Relaxed structures: I4/mmm MoSi2(001) on Pmn21 Cu2CdSiSe4(010)

10 cells of MoSi2(001) on 2 of Cu2CdSiSe4(010), with [100] along [001]; the film is strained by +2.5% and −0.1% in the plane and −0.1% along its normal. The learned potential PET-MAD placed the film on the substrate, for up to three pairs of terminations. DFT then relaxed up to 6 Å on each side of the interface, with the rest of the substrate held and the rest of the film rigid, and the same atoms of each slab alone.

The interface (16 Cd, 32 Cu, 30 Mo, 64 Se and 76 Si atoms), relaxed in r2SCAN+rVV10:
218
Lattice="6.5564 0 0 0 15.9779 0 0 0 50.4" pbc="T T F"
Se 5.717 2.194 6.661
Se 5.72 5.81 6.666
Se 5.717 10.183 6.661
Se 5.72 13.799 6.666
Cu 3.556 2.037 7.499
Se 2.246 3.993 7.49
Cu 3.555 5.947 7.505
Cu 3.556 10.026 7.499
Se 2.246 11.982 7.49
Cu 3.555 13.936 7.505
Si 6.499 4 7.817
Si 6.499 11.989 7.817
Cd 6.414 0.011 8.002
Cd 6.414 8 8.002
Se 2.561 -0.001 8.1
Se 2.561 7.988 8.1
Cd 3.244 3.994 9.996
Cd 3.244 11.983 9.996
Se 5.91 3.996 10.052
Se 5.91 11.985 10.052
Si 3.233 0 10.284
Si 3.233 7.989 10.284
Se 5.517 0 10.485
Se 5.517 7.989 10.485
Cu 0 2.005 11.236
Cu 0 5.984 11.236
Cu 0 9.994 11.236
Cu 0 13.973 11.236
Se 2.387 1.82 11.364
Se 2.387 6.169 11.364
Se 2.387 9.809 11.364
Se 2.387 14.158 11.364
Se 5.665 2.174 13.488
Se 5.665 5.814 13.488
Se 5.665 10.164 13.488
Se 5.665 13.803 13.488
Cu 3.278 1.989 13.617
Cu 3.278 6 13.617
Cu 3.278 9.978 13.617
Cu 3.278 13.989 13.617
Se 2.24 3.994 14.41
Se 2.24 11.983 14.41
Si 6.504 3.994 14.61
Si 6.504 11.983 14.61
Se 2.626 0 14.803
Cd 6.533 0 14.781
Se 2.626 7.989 14.803
Cd 6.533 7.989 14.781
Cd 3.255 3.994 16.847
Se 5.904 3.994 16.825
Cd 3.255 11.983 16.847
Se 5.904 11.983 16.825
Si 3.226 0 17.018
Si 3.226 7.989 17.018
Se 5.519 0 17.218
Se 5.519 7.989 17.218
Cu 0 2.005 18.01
Cu 0 5.984 18.01
Cu 0 9.994 18.01
Cu 0 13.973 18.01
Se 2.387 1.82 18.139
Se 2.387 6.169 18.139
Se 2.387 9.809 18.139
Se 2.387 14.158 18.139
Se 5.665 2.174 20.263
Se 5.665 5.814 20.263
Se 5.665 10.164 20.263
Se 5.665 13.803 20.263
Cu 3.278 1.989 20.392
Cu 3.278 6 20.392
Cu 3.278 9.978 20.392
Cu 3.278 13.989 20.392
Se 2.24 3.994 21.184
Se 2.24 11.983 21.184
Si 6.504 3.994 21.384
Si 6.504 11.983 21.384
Se 2.626 0 21.577
Cd 6.533 0 21.555
Se 2.626 7.989 21.577
Cd 6.533 7.989 21.555
Cd 3.255 3.994 23.621
Se 5.904 3.994 23.599
Cd 3.255 11.983 23.621
Se 5.904 11.983 23.599
Si 3.226 0 23.792
Si 3.226 7.989 23.792
Se 5.519 0 23.992
Se 5.519 7.989 23.992
Cu 0 2.005 24.785
Cu 0 5.984 24.785
Cu 0 9.994 24.785
Cu 0 13.973 24.785
Se 2.387 1.82 24.914
Se 2.387 6.169 24.914
Se 2.387 9.809 24.914
Se 2.387 14.158 24.914
Se 5.665 2.174 27.038
Se 5.665 5.814 27.038
Se 5.665 10.164 27.038
Se 5.665 13.803 27.038
Cu 3.316 9.941 27.146
Cu 3.316 14.024 27.145
Cu 3.263 2.181 27.172
Cu 3.263 5.805 27.172
Se 2.171 11.983 27.577
Se 2.603 0.039 28.169
Si 6.465 3.994 28.226
Se 2.604 7.947 28.168
Si 6.515 11.983 28.163
Cd 6.507 0.008 28.339
Cd 6.508 7.981 28.338
Se 2.224 3.993 28.356
Cd 3.534 11.979 29.766
Se 5.576 3.991 30.428
Si 3.146 8.19 30.359
Se 5.99 11.978 30.412
Si 3.145 15.77 30.358
Se 5.38 0.015 30.753
Se 5.381 7.964 30.752
Cd 2.863 3.99 31.146
Se 2.269 10.136 31.176
Se 2.268 13.823 31.176
Se 1.858 1.342 31.363
Se 1.86 6.639 31.362
Cu 6.532 9.915 32.03
Cu 6.527 14.032 32.021
Cu 5.78 2.213 32.136
Cu 5.781 5.766 32.137
Si 1.895 3.99 33.607
Si 5.222 0.669 33.735
Si 1.941 0.778 33.682
Si 5.2 3.99 33.666
Si 1.94 7.202 33.682
Si 5.223 7.312 33.734
Si 2.018 10.313 33.655
Si 5.062 10.391 33.662
Si 2.018 13.644 33.655
Si 5.064 13.567 33.662
Mo 0.274 2.372 34.845
Mo 0.274 5.607 34.844
Mo 3.563 2.386 34.924
Mo 3.563 5.594 34.924
Mo 0.335 8.801 34.861
Mo 3.568 8.756 34.916
Mo 0.321 11.979 34.898
Mo 3.535 11.979 34.877
Mo 0.334 15.156 34.86
Mo 3.568 15.202 34.916
Si 1.924 3.99 36.134
Si 1.911 0.798 36.193
Si 5.219 0.804 36.185
Si 5.204 3.99 36.158
Si 1.912 7.181 36.193
Si 5.22 7.175 36.185
Si 1.917 10.394 36.183
Si 5.234 10.395 36.15
Si 1.917 13.564 36.183
Si 5.234 13.562 36.151
Si 0.296 2.404 37.463
Si 3.562 2.398 37.464
Si 0.297 5.576 37.463
Si 3.562 5.582 37.464
Si 0.294 8.785 37.466
Si 3.571 8.788 37.472
Si 0.294 11.979 37.456
Si 3.573 11.979 37.468
Si 0.294 15.172 37.465
Si 3.571 15.169 37.472
Mo 1.931 0.794 38.766
Mo 5.209 0.794 38.766
Mo 1.931 3.99 38.766
Mo 5.209 3.99 38.766
Mo 1.931 7.185 38.766
Mo 5.209 7.185 38.766
Mo 1.931 10.381 38.766
Mo 5.209 10.381 38.766
Mo 1.931 13.577 38.766
Mo 5.209 13.577 38.766
Si 0.292 2.392 40.034
Si 3.57 2.392 40.034
Si 0.292 5.588 40.034
Si 3.57 5.588 40.034
Si 0.292 8.783 40.034
Si 3.57 8.783 40.034
Si 0.292 11.979 40.034
Si 3.57 11.979 40.034
Si 0.292 15.174 40.034
Si 3.57 15.174 40.034
Si 1.934 0.794 41.328
Si 5.212 0.794 41.328
Si 1.934 3.99 41.328
Si 5.212 3.99 41.328
Si 1.934 7.186 41.328
Si 5.212 7.186 41.328
Si 1.934 10.381 41.328
Si 5.212 10.381 41.328
Si 1.934 13.577 41.328
Si 5.212 13.577 41.328
Mo 0.295 2.392 42.588
Mo 3.573 2.392 42.588
Mo 0.295 5.588 42.588
Mo 3.573 5.588 42.588
Mo 0.295 8.783 42.588
Mo 3.573 8.783 42.588
Mo 0.295 11.979 42.588
Mo 3.573 11.979 42.588
Mo 0.295 15.174 42.588
Mo 3.573 15.174 42.588
Si 1.937 0.793 43.809
Si 5.215 0.793 43.809
Si 1.937 3.988 43.809
Si 5.215 3.988 43.809
Si 1.937 7.184 43.809
Si 5.215 7.184 43.809
Si 1.937 10.38 43.809
Si 5.215 10.38 43.809
Si 1.937 13.575 43.809
Si 5.215 13.575 43.809

The strained slab of I4/mmm MoSi2(001) alone (30 Mo and 60 Si atoms), relaxed in r2SCAN+rVV10:
90
Lattice="6.5564 0 0 0 15.9779 0 0 0 24" pbc="T T F"
Si 1.936 0.795 6.95
Si 5.215 0.795 6.951
Si 1.936 3.991 6.951
Si 5.215 3.991 6.95
Si 1.936 7.186 6.95
Si 5.215 7.186 6.951
Si 1.936 10.382 6.951
Si 5.215 10.382 6.951
Si 1.936 13.578 6.951
Si 5.215 13.578 6.951
Mo 0.297 2.393 8.134
Mo 3.575 2.393 8.134
Mo 0.297 5.589 8.134
Mo 3.576 5.589 8.134
Mo 0.297 8.784 8.134
Mo 3.575 8.784 8.134
Mo 0.297 11.98 8.134
Mo 3.576 11.98 8.134
Mo 0.297 15.175 8.134
Mo 3.576 15.175 8.134
Si 1.936 0.795 9.417
Si 5.215 0.795 9.417
Si 1.936 3.991 9.417
Si 5.215 3.991 9.417
Si 1.936 7.186 9.417
Si 5.215 7.186 9.417
Si 1.936 10.382 9.417
Si 5.215 10.382 9.417
Si 1.936 13.578 9.417
Si 5.215 13.578 9.417
Si 0.297 2.393 10.702
Si 3.575 2.393 10.702
Si 0.297 5.589 10.702
Si 3.575 5.589 10.702
Si 0.297 8.784 10.702
Si 3.575 8.784 10.702
Si 0.297 11.98 10.702
Si 3.575 11.98 10.702
Si 0.297 15.175 10.702
Si 3.575 15.175 10.702
Mo 1.936 0.795 12.005
Mo 5.214 0.795 12.005
Mo 1.936 3.991 12.005
Mo 5.214 3.991 12.005
Mo 1.936 7.186 12.005
Mo 5.214 7.186 12.005
Mo 1.936 10.382 12.005
Mo 5.214 10.382 12.005
Mo 1.936 13.578 12.005
Mo 5.214 13.578 12.005
Si 0.297 2.393 13.273
Si 3.576 2.393 13.273
Si 0.297 5.589 13.273
Si 3.576 5.589 13.273
Si 0.297 8.784 13.273
Si 3.576 8.784 13.273
Si 0.297 11.98 13.273
Si 3.576 11.98 13.273
Si 0.297 15.175 13.273
Si 3.576 15.175 13.273
Si 1.939 0.796 14.567
Si 5.218 0.796 14.567
Si 1.939 3.991 14.567
Si 5.218 3.991 14.567
Si 1.939 7.187 14.567
Si 5.218 7.187 14.567
Si 1.939 10.382 14.567
Si 5.218 10.382 14.567
Si 1.939 13.578 14.567
Si 5.218 13.578 14.567
Mo 0.3 2.393 15.826
Mo 3.578 2.393 15.826
Mo 0.3 5.589 15.826
Mo 3.578 5.589 15.826
Mo 0.3 8.784 15.826
Mo 3.578 8.784 15.826
Mo 0.3 11.98 15.826
Mo 3.578 11.98 15.826
Mo 0.3 15.175 15.826
Mo 3.578 15.175 15.826
Si 1.942 0.794 17.047
Si 5.22 0.794 17.047
Si 1.942 3.989 17.047
Si 5.22 3.989 17.047
Si 1.942 7.185 17.047
Si 5.22 7.185 17.047
Si 1.942 10.381 17.047
Si 5.22 10.381 17.047
Si 1.942 13.576 17.047
Si 5.22 13.576 17.047
